Relaxed surfaces of Zr5N4 (Cmmm)

Miller indices refer to the conventional cell with roughly a = 4.6 Å, b = 23.0 Å, c = 4.6 Å. A slab's termination, or an adsorbate's site, needn't be the most stable one. Unless it was free, the lattice is the bulk crystal's, which may come from another functional.

A (010) slab (8 N and 10 Zr atoms), relaxed in r2SCAN with the first 3 atoms held:
18
Lattice="4.5802 0 0 0 4.607 0 0 0 24.1987" pbc="T T F"
Zr 2.29 0 12.134
Zr 0 2.303 12.139
N 2.29 2.303 12.096
N 0 0 7.511
N 2.29 2.303 7.517
Zr 2.29 0 7.647
Zr 0 2.303 7.646
Zr 0 0 9.809
N 2.29 0 9.776
N 0 2.303 9.774
Zr 2.29 2.303 9.909
Zr 0 0 14.384
N 2.29 0 14.398
N 0 2.303 14.399
Zr 2.29 2.303 14.354
Zr 2.29 0 16.559
Zr 0 2.303 16.557
N 2.29 2.303 16.758

A (001) slab (24 N and 30 Zr atoms), relaxed in r2SCAN with the first 18 atoms held:
54
Lattice="4.5802 0 0 -2.2901 11.4363 0 0 0 26.5175" pbc="T T F"
N 0 0 12.107
Zr 2.29 0 12.107
Zr 0 2.258 12.107
N 2.29 2.302 12.107
Zr 2.29 4.539 12.107
N 0 4.595 12.107
N 2.29 6.841 12.107
Zr 0 6.897 12.107
N 0 9.135 12.107
Zr 2.29 9.178 12.107
Zr 0 0 14.41
N 2.29 0 14.41
Zr 2.29 2.263 14.41
Zr 0 4.63 14.41
N 2.29 4.588 14.41
N 0 6.849 14.41
Zr 2.29 6.807 14.41
Zr 0 9.174 14.41
N 0 0 7.394
N 2.29 2.301 7.4
N 0 9.136 7.4
Zr 0 2.259 7.524
N 0 4.581 7.456
N 2.29 6.855 7.456
Zr 2.29 9.177 7.524
Zr 2.29 0 7.635
Zr 2.29 4.541 7.629
Zr 0 6.895 7.629
Zr 0 0 9.793
N 2.29 0 9.822
Zr 2.29 2.254 9.812
Zr 0 4.61 9.821
N 2.29 4.599 9.803
N 0 6.837 9.803
Zr 2.29 6.827 9.821
Zr 0 9.183 9.812
N 0 0 16.7
Zr 2.29 0 16.696
Zr 0 2.242 16.708
N 2.29 2.309 16.717
Zr 2.29 4.538 16.688
N 0 4.589 16.713
N 2.29 6.847 16.713
Zr 0 6.899 16.688
N 0 9.128 16.717
Zr 2.29 9.194 16.708
Zr 0 0 18.891
Zr 2.29 2.249 18.906
Zr 0 4.666 18.888
Zr 2.29 6.77 18.888
Zr 0 9.188 18.906
N 2.29 4.574 19.039
N 0 6.862 19.039
N 2.29 0 19.143

A (110) slab (24 N and 30 Zr atoms), relaxed in r2SCAN with the first 21 atoms held:
54
Lattice="4.607 0 0 0 11.6634 0 0 0 28.0143" pbc="T T F"
Zr 2.303 2.214 11.532
Zr 0 4.539 11.998
N 2.303 4.506 11.991
N 0 6.715 12.434
Zr 2.303 6.763 12.443
Zr 0 8.995 12.89
N 2.303 8.957 12.882
N 0 11.214 13.334
Zr 2.303 11.214 13.334
Zr 0 1.769 13.779
N 2.303 1.807 13.786
N 0 4.049 14.235
Zr 2.303 4.001 14.226
Zr 0 6.225 14.671
N 2.303 6.258 14.678
Zr 2.303 8.55 15.137
Zr 0 10.764 15.58
N 2.303 10.764 15.58
Zr 2.303 1.315 16.023
Zr 0 3.64 16.489
N 2.303 3.606 16.482
N 2.303 5.628 7.528
Zr 0 5.623 7.601
N 0 7.684 7.933
Zr 2.303 7.732 8.144
N 2.303 9.949 8.28
Zr 0 9.934 8.448
N 0 0.481 8.723
Zr 2.303 0.409 8.959
Zr 0 2.602 9.198
N 2.303 2.665 9.25
Zr 2.303 4.829 9.638
N 0 4.95 9.657
N 2.303 7.146 10.208
Zr 0 7.166 10.22
Zr 2.303 9.482 10.68
Zr 0 0.039 11.101
N 2.303 0.031 11.089
N 0 5.816 16.922
Zr 2.303 5.855 16.903
Zr 0 8.095 17.34
N 2.303 8.067 17.354
N 0 10.337 17.795
Zr 2.303 10.329 17.792
Zr 0 0.949 18.376
N 2.303 0.918 18.397
Zr 2.303 3.225 18.623
N 0 3.194 18.77
Zr 0 5.328 19.061
N 2.303 5.386 19.231
Zr 2.303 7.649 19.487
Zr 0 9.825 19.892
N 2.303 9.753 20.163
Zr 2.303 0.113 20.443
